Relaxed point defects in Pd2B (Pnnm)

Each is one defect in a periodic cell, named by the atoms that it adds and removes. Nearby atoms may have rearranged, and its site needn't be the most stable one. Unless it was free, the lattice is the bulk crystal's, which may come from another functional.

Tc in place of one Pd atom (B16Pd31Tc), relaxed in r2SCAN:
48
Lattice="-4.7014 -5.1473 6.2908 4.7014 -5.1473 6.2908 4.7014 5.1473 6.2908" pbc="T T T"
Pd 1.172 -0.746 1.585
Pd -1.197 -1.773 3.175
B 2.344 -2.583 4.713
Pd 1.153 -0.819 4.719
B 2.401 2.577 4.721
B -2.387 -2.615 4.757
Pd 1.187 -3.372 6.293
Pd 3.535 -1.836 6.293
Pd -1.17 -1.727 6.293
B 0.024 0.009 6.293
Pd 3.539 3.406 6.293
B -2.386 -2.614 7.829
Pd 3.556 0.789 7.847
Pd 1.149 -5.983 7.865
Pd -1.123 -4.352 7.856
Pd 3.5 -4.373 7.887
B 2.344 -2.583 7.872
Pd 1.153 -0.819 7.866
Pd 5.87 -0.778 7.893
B 2.4 2.577 7.864
Pd -1.183 -6.932 9.45
B -0.003 -5.147 9.432
B 4.685 -5.143 9.45
Pd -1.197 -1.773 9.41
Pd 3.519 -1.785 9.426
B 4.698 0.001 9.444
Pd 5.892 1.775 9.42
Pd 1.191 -3.373 9.456
Pd 5.923 -3.408 9.468
Pd 1.168 -5.926 10.983
Pd -1.146 -4.359 11.03
Pd 3.57 -4.302 11.026
B 2.333 -2.544 11.008
Pd 5.851 -0.835 11.011
Pd 1.172 -0.746 11
Pd 3.578 0.795 11.02
Pd 8.201 0.774 10.989
B 0.04 -10.209 12.583
Tc 1.141 -8.4 12.584
B 0.027 -5.187 12.584
Pd 1.199 -3.38 12.583
Pd 5.942 -3.376 12.583
Pd 3.481 -1.749 12.584
B 4.722 -0.009 12.584
Pd 3.57 -4.302 14.141
B 2.333 -2.544 14.159
B 4.685 -5.143 15.717
Pd 5.923 -3.408 15.699
